Relaxed surfaces of Ga2SSe (P321)

Miller indices refer to the conventional cell with roughly a = 9.8 Å, c = 16.2 Å. A slab's termination, or an adsorbate's site, needn't be the most stable one. Unless it was free, the lattice is the bulk crystal's, which may come from another functional.

A (0001) slab (28 Ga, 14 S and 14 Se atoms), relaxed in r2SCAN+rVV10:
56
Lattice="9.6954 0 0 -4.8477 8.3964 0 0 0 26.7682" pbc="T T F"
Se 5.537 0.801 6.976
Se -0.69 2.004 6.986
Se 2.773 3.2 6.976
Se 6.233 4.395 6.976
Se 0 5.598 6.979
Se 3.457 6.797 6.986
Se -2.767 7.992 6.986
Ga 7.614 0.406 8.176
Ga 1.392 1.6 8.176
Ga 4.848 2.799 8.181
Ga -1.388 4.005 8.182
Ga 2.073 5.192 8.182
Ga 5.537 6.391 8.176
Ga -0.686 7.596 8.182
Ga 7.612 0.409 10.607
Ga 1.395 1.6 10.607
Ga 4.848 2.799 10.616
Ga -1.387 4.008 10.618
Ga 2.07 5.191 10.618
Ga 5.535 6.388 10.607
Ga -0.683 7.594 10.618
S -0.683 2.004 11.629
S 3.454 6.803 11.629
S -2.771 7.986 11.629
S 5.541 0.806 11.655
S 2.775 3.195 11.655
S 6.227 4.396 11.655
S 0 5.598 11.664
S 2.077 0.411 15.139
S 8.301 1.593 15.139
S 4.848 2.799 15.104
S 1.379 4.001 15.113
S -2.073 5.201 15.113
S 4.165 6.393 15.139
S 0.693 7.591 15.113
Ga 4.164 0.803 16.15
Ga 0.688 2.008 16.161
Ga 6.918 3.205 16.15
Ga 3.461 4.389 16.15
Ga 0 5.598 16.152
Ga -3.452 6.797 16.161
Ga 2.765 7.988 16.161
Ga 4.162 0.801 18.586
Ga 0.69 2.005 18.593
Ga 6.921 3.204 18.586
Ga 3.46 4.392 18.586
Ga 0 5.598 18.588
Ga -3.456 6.797 18.593
Ga 2.766 7.991 18.593
Se 2.08 0.404 19.782
Se 8.305 1.599 19.782
Se 4.848 2.799 19.789
Se 1.385 4.002 19.792
Se -2.075 5.196 19.792
Se 4.158 6.393 19.782
Se 0.69 7.595 19.792

A (0001) slab (28 Ga, 14 S and 14 Se atoms), relaxed in r2SCAN+rVV10:
56
Lattice="9.6954 0 0 -4.8477 8.3964 0 0 0 26.8974" pbc="T T F"
S 2.08 0.404 6.98
S 8.305 1.6 6.98
S 4.848 2.799 6.975
S 1.386 4.001 6.971
S -2.075 5.196 6.971
S 4.157 6.393 6.98
S 0.69 7.596 6.971
Ga 4.161 0.801 8.012
Ga 0.69 2.005 8.005
Ga 6.922 3.203 8.012
Ga 3.461 4.393 8.012
Ga 0 5.598 8.009
Ga -3.457 6.796 8.005
Ga 2.766 7.992 8.005
Ga 4.163 0.801 10.448
Ga 0.688 2.007 10.437
Ga 6.92 3.204 10.448
Ga 3.46 4.391 10.448
Ga 0 5.598 10.444
Ga -3.454 6.797 10.437
Ga 2.766 7.989 10.437
Se 2.075 0.409 11.63
Se 8.303 1.592 11.63
Se 1.38 3.999 11.649
Se -2.074 5.202 11.649
Se 4.165 6.395 11.63
Se 0.694 7.591 11.649
Se 4.848 2.799 11.656
Se 5.542 0.805 15.249
Se 2.774 3.194 15.249
Se 6.227 4.397 15.249
Se 0 5.598 15.242
Se -0.683 2.002 15.267
Se 3.456 6.804 15.267
Se -2.773 7.987 15.267
Ga -1.387 4.006 16.449
Ga 2.072 5.192 16.449
Ga -0.685 7.595 16.449
Ga 7.614 0.408 16.46
Ga 1.394 1.599 16.46
Ga 4.848 2.799 16.453
Ga 5.535 6.39 16.46
Ga 7.614 0.404 18.892
Ga 1.391 1.6 18.892
Ga 4.848 2.799 18.889
Ga -1.387 4.004 18.885
Ga 2.074 5.194 18.885
Ga 5.538 6.392 18.892
Ga -0.687 7.596 18.885
S 5.537 0.801 19.926
S -0.69 2.004 19.918
S 2.773 3.201 19.926
S 6.233 4.395 19.926
S 0 5.598 19.923
S 3.457 6.797 19.918
S -2.767 7.992 19.918
